Relaxed crystal structures

AlVO3 (R3c), relaxed in r2SCAN:
{"group": "R3c", "cell": {"a": 4.926, "c": 13.271}, "sites": [["V", "6a", 0, 0, 0.3515], ["Al", "6a", 0, 0, 0.1456], ["O", "18b", 0.2899, 0.9748, 0.2454]]}

MgVO3 (P-1), no spin, relaxed in r2SCAN:
{"group": "P-1", "cell": {"a": 5.368, "b": 5.434, "c": 5.673, "alpha": 52.4, "beta": 53.57, "gamma": 53.8}, "sites": [["Mg", "2i", 0.354, 0.3602, 0.3445], ["V", "2i", 0.1953, 0.1316, 0.1298], ["O", "2i", 0.5704, 0.9411, 0.2402], ["O", "2i", 0.221, 0.548, 0.9661], ["O", "2i", 0.9377, 0.2124, 0.583]]}

Al3VO6 (P2), relaxed in r2SCAN:
{"group": "P2", "cell": {"a": 5.187, "b": 4.832, "c": 7.152, "beta": 95.68}, "sites": [["V", "2e", 0.7968, 0, 0.1044], ["Al", "2e", 0.7951, 0.0046, 0.5991], ["Al", "2e", 0.3003, 0.5005, 0.1071], ["Al", "2e", 0.2947, 0.5035, 0.5976], ["O", "1a", 0, 0.3212, 0], ["O", "2e", 0.8358, 0.8441, 0.8373], ["O", "1b", 0, 0.6996, 0.5], ["O", "2e", 0.1513, 0.1628, 0.6424], ["O", "1c", 0.5, 0.2156, 0], ["O", "2e", 0.6512, 0.6447, 0.1576], ["O", "1d", 0.5, 0.8075, 0.5], ["O", "2e", 0.3481, 0.3484, 0.3474]]}

Al3VO6 (R-3), relaxed in r2SCAN:
{"group": "R-3", "cell": {"a": 4.796, "c": 26.69}, "sites": [["V", "6c", 0, 0, 0.3261], ["Al", "6c", 0, 0, 0.0774], ["Al", "6c", 0, 0, 0.1763], ["Al", "6c", 0, 0, 0.4277], ["O", "18f", 0.6932, -0.0001, 0.1262], ["O", "18f", 0.314, 0.0126, 0.3786]]}

Al3VO6 (Pna21), relaxed in r2SCAN:
{"group": "Pna2_1", "cell": {"a": 4.963, "b": 8.385, "c": 9.111}, "sites": [["Al", "4a", 0.6785, 0.8399, 0], ["Al", "4a", 0.1651, 0.3461, 0.7773], ["Al", "4a", 0.8357, 0.6543, 0.6964], ["V", "4a", 0.6633, 0.4731, 0.9931], ["O", "4a", 0.3467, 0.8329, 0.8914], ["O", "4a", 0.0103, 0.4843, 0.6321], ["O", "4a", 0.5054, 0.6748, 0.6371], ["O", "4a", 0.517, 0.6761, 0.1155], ["O", "4a", 0.8271, 0.327, 0.8591], ["O", "4a", 0.3148, 0.4976, 0.8922]]}
